Relaxed structures: Fm-3m Cu(110) on F-43m CdS(110)

8 cells of Cu(110) on 3 of CdS(110), with [001] along [1-1-2]; the film is strained by +0.6% and +0.6% in the plane and −0.2% along its normal. The learned potential PET-MAD placed the film on the substrate, for up to three pairs of terminations. DFT then relaxed up to 6 Å on each side of the interface, with the rest of the substrate held and the rest of the film rigid, and the same atoms of each slab alone.

The strained slab of Fm-3m Cu(110) alone (Cu80), relaxed in r2SCAN+rVV10:
80
Lattice="4.1451 5.862 0 -8.2902 5.862 0 0 0 25.6" pbc="T T F"
Cu -1.116 1.631 7.225
Cu -3.189 3.097 7.225
Cu -5.261 4.562 7.225
Cu 0.956 4.562 7.225
Cu -7.334 6.028 7.225
Cu -1.116 6.028 7.225
Cu -3.189 7.493 7.225
Cu -5.261 8.959 7.225
Cu 0.956 2.364 8.357
Cu -1.116 3.829 8.357
Cu -3.189 5.295 8.357
Cu 3.029 5.295 8.357
Cu -5.261 6.76 8.357
Cu 0.956 6.76 8.357
Cu -1.116 8.226 8.357
Cu -3.189 9.691 8.357
Cu -1.116 1.631 9.648
Cu -3.189 3.097 9.648
Cu -5.261 4.562 9.648
Cu 0.956 4.562 9.648
Cu -7.334 6.028 9.648
Cu -1.116 6.028 9.648
Cu -3.189 7.493 9.648
Cu -5.261 8.959 9.648
Cu 0.956 2.364 10.892
Cu -1.117 3.83 10.892
Cu -3.189 5.295 10.892
Cu 3.029 5.295 10.892
Cu -5.262 6.761 10.892
Cu 0.956 6.761 10.892
Cu -1.117 8.226 10.892
Cu -3.189 9.692 10.892
Cu -1.117 1.632 12.161
Cu -3.189 3.098 12.161
Cu -5.262 4.563 12.161
Cu 0.956 4.563 12.161
Cu -7.334 6.029 12.161
Cu -1.117 6.029 12.161
Cu -3.189 7.494 12.161
Cu -5.262 8.96 12.161
Cu 0.955 2.365 13.421
Cu -1.117 3.831 13.421
Cu -3.19 5.296 13.421
Cu 3.028 5.296 13.421
Cu -5.262 6.762 13.421
Cu 0.955 6.762 13.421
Cu -1.117 8.227 13.421
Cu -3.19 9.693 13.421
Cu -1.117 1.632 14.653
Cu -3.189 3.097 14.653
Cu -5.262 4.563 14.653
Cu 0.956 4.563 14.653
Cu -7.334 6.028 14.653
Cu -1.117 6.028 14.653
Cu -3.189 7.494 14.653
Cu -5.262 8.959 14.653
Cu 0.958 2.363 15.882
Cu -1.115 3.829 15.882
Cu -3.187 5.294 15.882
Cu 3.03 5.294 15.882
Cu -5.26 6.76 15.882
Cu 0.958 6.76 15.882
Cu -1.115 8.225 15.882
Cu -3.187 9.691 15.882
Cu -1.116 1.628 17.177
Cu -3.189 3.093 17.177
Cu -5.261 4.559 17.177
Cu 0.957 4.559 17.177
Cu -7.333 6.024 17.177
Cu -1.116 6.024 17.177
Cu -3.189 7.49 17.177
Cu -5.261 8.955 17.177
Cu 0.955 2.36 18.302
Cu -1.117 3.826 18.302
Cu -3.19 5.291 18.302
Cu 3.028 5.291 18.302
Cu -5.262 6.756 18.302
Cu 0.955 6.757 18.302
Cu -1.117 8.222 18.302
Cu -3.19 9.688 18.302
